Relaxed surfaces of Al2GeO5 (Cc)

Miller indices refer to the conventional cell with roughly a = 9.6 Å, b = 4.8 Å, c = 6.7 Å, beta = 111.0°. A slab's termination, or an adsorbate's site, needn't be the most stable one. Unless it was free, the lattice is the bulk crystal's, which may come from another functional.

A (001) slab (8 Al, 4 Ge and 20 O atoms), relaxed in r2SCAN with the first 13 atoms held:
32
Lattice="4.8098 0 0 -2.4049 4.7508 0 0 0 25.8869" pbc="T T F"
Al 2.393 1.929 10.541
O 3.832 0.575 10.725
Ge -0.01 4.02 10.904
O -1.64 3.336 11.323
O 1.646 0.902 11.952
Al 0.031 0.002 12.293
O 0.795 3.797 12.618
O 4.07 1.397 13.269
Al 2.416 0.715 13.695
O -1.427 4.112 13.879
Ge 0.01 2.807 14.059
O 1.64 2.122 14.478
O 0.759 4.44 15.106
O -0.712 3.762 6.796
O 1.829 1.819 6.857
Ge 2.378 0.355 7.599
Al 2.655 3.185 7.56
O 1.708 4.722 7.941
O 3.276 2.25 8.932
O 1.587 0.337 9.313
Al -0.102 1.205 9.267
O 0.789 2.668 9.97
Al 2.393 3.533 15.501
O -0.815 2.577 15.7
O 0.789 0.145 16.495
Al -0.039 4.011 16.877
O 1.462 2.852 17.008
Ge 0.072 1.353 17.623
O 3.255 0.595 17.757
O -0.819 2.932 18.202
Al 2.441 2.101 18.31
O 1.094 1.3 19.053

A (010) slab (20 Al, 10 Ge and 50 O atoms), relaxed in r2SCAN:
80
Lattice="6.7601 0 0 -3.3485 8.868 0 0 0 25.496" pbc="T T F"
O 5.356 0.176 6.949
O 2.801 1.441 7.11
O -0.869 5.256 7.145
O 1.027 3.748 7.199
O 3.81 7.109 7.159
Al 3.833 0.201 7.699
Al 2.541 2.961 7.819
Al -0.615 3.351 7.911
Ge 4.245 5.671 7.941
Al 3.376 8.693 7.935
O 4.257 3.767 8.025
Ge 0.674 5.551 8.023
O 0.457 7.27 8.485
O -0.409 1.777 8.711
O 2.334 5.272 8.71
O -1.772 8.843 8.979
O -0.04 4.434 9.427
O 4.035 0.76 9.528
O 2.163 2.78 9.587
O -2.057 6.04 9.636
O 2.728 8.136 9.616
Ge 2.305 1.125 10.278
Ge 5.738 1.196 10.321
Al 1.774 4.434 10.343
Al 1.035 7.737 10.252
Al -2.342 7.69 10.357
Al -1.603 4.496 10.474
O 1.285 6.118 11.032
O 5.47 2.807 11.108
O -0.629 8.131 11.077
O 0.609 0.817 11.173
O 3.441 4.462 11.313
O 5.067 0.047 11.776
O 2.957 1.658 11.921
O 1.073 3.751 11.981
O -1.02 5.273 12.011
O 3.808 7.219 12.024
Al 3.359 0.016 12.697
Al 2.792 3.229 12.712
Ge 0.687 5.656 12.675
Al 6.739 0.016 12.799
Al -0.588 3.229 12.784
Ge 4.067 5.656 12.821
O 4.453 3.751 13.515
O 2.36 5.273 13.485
O 0.428 7.219 13.472
O -0.423 1.658 13.575
O 1.687 0.047 13.72
O 0.061 4.462 14.183
O 3.989 0.817 14.323
O 2.09 2.807 14.388
O 2.751 8.131 14.419
O -2.095 6.118 14.464
Al 1.777 4.496 15.022
Al 1.038 7.69 15.139
Ge 5.685 1.125 15.218
Ge 2.358 1.196 15.175
Al -1.606 4.434 15.153
Al -2.345 7.737 15.244
O 5.543 2.78 15.909
O 1.323 6.04 15.86
O -0.652 8.136 15.88
O 0.655 0.76 15.968
O 3.34 4.434 16.069
O 1.608 8.843 16.517
O 2.971 1.777 16.785
O -1.046 5.272 16.786
O 3.837 7.27 17.011
O 0.877 3.767 17.471
Ge 4.054 5.551 17.473
Al 2.765 3.351 17.585
Ge 0.865 5.671 17.555
Al -0.004 8.693 17.561
Al -0.839 2.961 17.677
Al 0.453 0.201 17.797
O 4.407 3.748 18.297
O 0.43 7.109 18.337
O 6.181 1.441 18.386
O 2.511 5.256 18.351
O 1.976 0.176 18.547

A (31-1) slab (16 Al, 8 Ge and 40 O atoms), relaxed in r2SCAN with the first 25 atoms held:
64
Lattice="7.1407 0 0 3.165 7.6691 0 0 0 24.9636" pbc="T T F"
O 3.462 2.377 10.41
Al 3.06 4.146 10.707
O 4.733 6.92 10.917
Ge 4.871 1.528 11.094
O 6.041 3.03 11.183
O 8.461 3.853 11.454
Al 7.926 5.654 11.557
O 7.349 7.49 11.629
O 6.58 0.699 11.94
Al 7.8 2.172 12.036
O 3.948 4.465 12.225
Ge 5.636 7.221 12.422
O 2.07 1.302 12.705
O 6.387 5.45 12.738
Al 5.513 3.708 12.907
O 4.653 1.959 12.984
O 8.983 6.062 13.043
Al 5.415 0.162 13.34
O 7.088 2.936 13.549
Ge 3.251 5.213 13.727
O 4.421 6.715 13.815
O 6.841 7.538 14.087
Al 3.141 1.67 14.189
O 2.564 3.506 14.262
O 4.96 4.384 14.573
O 3.658 4.653 6.931
O 8.395 6.502 7.51
O 3.884 1.948 7.807
Al 4.631 3.557 7.929
Ge 2.621 5.538 8.013
O 6.354 3.319 8.117
Al 4.537 0.276 8.214
O 3.699 6.847 8.639
O 6.076 7.665 8.826
O 1.887 3.807 8.874
Al 2.464 1.779 9.014
O 4.369 4.548 9.439
Al 5.308 6.134 9.418
O 5.544 0.731 9.616
Ge 7.286 3.581 9.567
O 0.864 1.758 9.978
O 6.857 5.305 10.025
Al 10.216 7.524 10.235
O 9.431 5.902 10.547
Al 6.2 5.856 14.605
O 6.414 0.482 14.787
Ge 7.927 3.223 15.02
O 7.614 4.981 15.342
O 1.716 1.504 15.376
Al 3.945 7.36 15.541
O 4.306 2.133 15.842
O 3.054 5.618 15.793
Al 3.684 3.82 15.862
O 5.496 6.577 16.176
Ge 5.845 1.232 16.289
O 6.913 2.746 16.497
Al 8.561 5.419 16.813
O 8.146 7.388 16.811
O 2.185 3.606 16.99
O 0.226 0.47 17.153
Al 1.498 1.812 17.201
Ge 6.536 7.067 17.545
O 2.7 0.875 18.147
O 7.276 5.575 18.112

A (100) slab (12 Al, 6 Ge and 30 O atoms), relaxed in r2SCAN with the first 16 atoms held:
48
Lattice="4.8098 0 0 0 6.7601 0 0 0 26.475" pbc="T T F"
Al 2.435 1.705 11.422
O 1.427 3.375 11.394
Al 2.374 5.085 11.422
O 3.383 6.755 11.394
O 4.051 2.347 12.14
O 0.759 5.727 12.14
Al 0.012 0.652 12.591
Al 4.798 4.032 12.591
O 1.665 1.295 13.075
O 3.145 4.675 13.075
O 4.045 0.427 14.186
O 0.764 3.807 14.186
Ge 2.415 1.064 14.674
Ge 2.394 4.444 14.674
O 3.199 2.765 15.081
O 1.61 6.145 15.081
O 4.143 1.88 6.926
O 0.667 5.26 6.926
Al 0.117 0.295 7.325
Al 4.693 3.675 7.325
O 1.816 0.63 7.605
O 2.994 4.01 7.605
Al 2.529 2.236 8.113
Al 2.281 5.616 8.113
O 0.857 3.004 8.656
O 3.952 6.384 8.656
O 3.228 2.096 9.726
O 1.582 5.476 9.726
Ge 0.025 2.729 10.293
Ge 4.785 6.109 10.293
O 0.819 1.056 10.573
O 3.991 4.436 10.573
O 0.968 1.688 15.785
O 3.842 5.068 15.785
Al 4.763 0.022 15.892
Al 0.047 3.402 15.892
O 3.138 0.68 16.524
O 1.671 4.06 16.524
Al 2.482 2.373 17.086
Al 2.328 5.753 17.086
O 4.15 2.948 17.511
O 0.66 6.328 17.511
O 1.842 2.289 18.673
O 2.968 5.669 18.673
Ge 0.223 2.673 19.072
Ge 4.586 6.053 19.072
O 4.526 1.014 19.737
O 0.284 4.394 19.737

A (10-1) slab (32 Al, 16 Ge and 80 O atoms), relaxed in r2SCAN with the first 52 atoms held:
128
Lattice="9.4791 0 0 0 9.6195 0 0 0 26.5685" pbc="T T F"
Al 2.114 2.416 11.16
Al 6.853 4.798 11.16
Al 2.114 7.226 11.16
Al 6.853 9.608 11.16
O 5.282 0.764 11.513
O 0.543 1.64 11.513
O 5.282 5.574 11.513
O 0.543 6.45 11.513
Al 3.579 0.031 11.732
Al 8.319 2.374 11.732
Al 3.579 4.84 11.732
Al 8.319 7.184 11.732
O 6.628 3.145 11.932
O 1.889 4.07 11.932
O 6.628 7.954 11.932
O 1.889 8.88 11.932
Ge 0.311 0.01 12.281
Ge 5.05 2.394 12.281
Ge 0.311 4.82 12.281
Ge 5.05 7.204 12.281
O 7.874 0.759 12.586
O 3.135 1.646 12.586
O 7.874 5.569 12.586
O 3.135 6.456 12.586
O 8.935 3.383 13.284
O 4.196 3.832 13.284
O 8.935 8.193 13.284
O 4.196 8.641 13.284
O 0.531 0.795 14.016
O 5.27 1.61 14.016
O 0.531 5.604 14.016
O 5.27 6.42 14.016
Al 8.047 0.012 14.322
Al 3.308 2.393 14.322
Al 8.047 4.821 14.322
Al 3.308 7.203 14.322
O 1.737 3.169 14.675
O 6.476 4.045 14.675
O 1.737 7.979 14.675
O 6.476 8.855 14.675
Al 0.034 2.435 14.894
Al 4.773 4.779 14.894
Al 0.034 7.245 14.894
Al 4.773 9.589 14.894
O 3.083 0.74 15.094
O 7.822 1.665 15.094
O 3.083 5.55 15.094
O 7.822 6.475 15.094
Ge 6.244 2.415 15.443
Ge 1.505 4.799 15.443
Ge 6.244 7.225 15.443
Ge 1.505 9.609 15.443
O 1.496 3.812 7.002
O 6.235 8.212 7.002
O 7.482 0.85 7.744
O 2.743 1.555 7.744
O 7.282 5.493 7.69
O 2.542 6.531 7.69
Al 0.999 2.479 7.968
Al 5.738 9.545 7.968
O 4.081 4.108 8.157
Al 2.238 4.77 8.242
Al 6.978 7.255 8.242
O 8.821 7.916 8.157
O 8.696 3.12 8.339
Al 5.648 4.902 8.303
Al 0.908 7.122 8.303
O 3.957 8.904 8.339
O 0.608 0.716 8.549
O 5.348 1.689 8.549
Al 2.379 0.139 8.781
Al 7.118 2.266 8.781
O 0.539 5.513 8.786
O 5.279 6.511 8.786
Ge 3.757 2.475 8.94
Ge 8.497 9.55 8.94
Ge 8.438 4.783 8.999
Ge 3.699 7.242 8.999
O 1.984 3.199 9.451
O 6.557 3.904 9.463
O 1.817 8.121 9.463
O 6.724 8.825 9.451
O 2.937 5.863 10.121
O 7.676 6.161 10.121
O 2.958 0.995 10.238
O 7.698 1.41 10.238
O 4.093 3.217 10.838
O 8.833 8.808 10.838
O 8.785 3.994 10.871
O 4.045 8.031 10.871
O 4.388 3.18 15.802
O 9.049 4.028 15.831
O 4.31 7.997 15.831
O 9.128 8.845 15.802
O 5.406 5.803 16.407
O 0.666 6.221 16.407
O 5.476 1.035 16.547
O 0.736 1.369 16.547
O 6.558 3.342 17.23
O 1.719 3.994 17.167
O 6.459 8.031 17.167
O 1.818 8.682 17.23
Al 4.659 2.51 17.568
Al 9.287 4.751 17.605
Al 4.547 7.273 17.605
Al 9.398 9.514 17.568
O 7.853 0.707 17.827
O 3.114 1.697 17.827
Al 5.94 4.999 17.923
Al 1.2 7.025 17.923
O 7.724 5.535 18.131
O 2.984 6.489 18.131
Al 6.12 0.011 18.253
Al 1.38 2.393 18.253
O 4.378 4.137 18.34
O 9.118 7.887 18.34
Ge 2.747 0.103 18.383
Ge 7.486 2.302 18.383
O 9.042 3.099 18.493
O 4.302 8.926 18.493
Ge 2.596 4.744 18.666
Ge 7.335 7.281 18.666
O 0.866 5.576 18.888
O 5.605 6.449 18.888
O 1.138 0.667 18.995
O 5.878 1.738 18.995
O 2.121 3.354 19.592
O 6.861 8.671 19.592

A (310) slab (20 Al, 10 Ge and 50 O atoms), relaxed in r2SCAN with the first 24 atoms held:
80
Lattice="6.7601 0 0 1.7058 8.4683 0 0 0 26.0591" pbc="T T F"
O 3.417 1.12 11.012
O 4.69 4.593 11.218
O 2.353 3.403 11.538
O 3.823 7.244 11.544
O 1.065 1.298 11.997
O 1.31 5.895 12.019
O 5.497 0.037 12.319
O 6.797 3.551 12.506
Al 2.759 1.718 12.785
Al 6.139 1.698 12.773
O 4.445 2.591 12.791
Al 5.087 4.343 13.026
Al 1.707 4.395 13.058
O 5.733 6.147 13.225
Ge 4.054 7.046 13.299
Ge 7.434 7.028 13.288
O 3.417 5.217 13.53
O 2.985 0.222 13.737
O 2.117 2.874 14.062
O 2.353 7.501 14.057
O 6.365 1.525 14.537
O 7.825 5.396 14.515
O 5.497 4.134 14.837
O 6.797 7.648 15.024
O 2.995 1.776 6.935
O 3.035 6.076 7.016
O 0.517 0.478 7.15
O 5.998 2.84 7.522
Al 1.357 2.014 7.569
O 1.497 3.857 7.56
Al 4.467 2.001 7.765
Ge 2.35 7.415 7.861
O 7.395 6.514 7.972
Al 6.636 4.387 8.097
Al 2.985 4.659 8.093
O 5.169 5.496 8.406
Ge 5.8 7.251 8.464
O 4.697 0.468 8.668
O 3.819 3.226 8.99
O 4.051 7.693 9.017
O 1.319 1.814 9.461
O 2.729 5.533 9.634
O 7.108 4.439 9.868
O 1.722 7.914 9.988
Al 4.356 6.053 10.248
Al 7.904 6.102 10.25
O 6.16 6.946 10.278
Al 1.662 0.283 10.467
Al 5.135 0.265 10.493
O 5.723 2.06 10.692
Ge 0.686 2.923 10.736
Ge 4.034 2.964 10.744
Al 2.749 5.814 15.294
Al 6.157 5.777 15.264
O 4.458 6.673 15.378
Al 5.079 8.434 15.524
Al 0.027 0.038 15.603
O 4.022 1.782 15.787
Ge 2.313 2.652 15.779
Ge 5.798 2.684 15.791
O 1.742 0.872 16.117
O 3.028 4.29 16.229
O 0.701 3.237 16.419
O 2.088 6.957 16.596
O 6.129 1.038 17.057
O 6.43 5.534 17.059
O 5.455 8.262 17.393
O 5.129 3.292 17.549
Al 4.437 1.495 17.628
Al 7.076 4.019 18.018
Al 3.505 4.187 17.973
O 2.89 2.315 18.115
Al 1.121 1.336 18.207
Ge 5.654 6.696 18.175
Ge 1.931 6.796 18.385
O 1.888 4.977 18.535
O 4.263 5.75 18.613
O 2.834 8.182 18.916
O 7.187 2.66 19.064
O 7.065 7.045 19.164
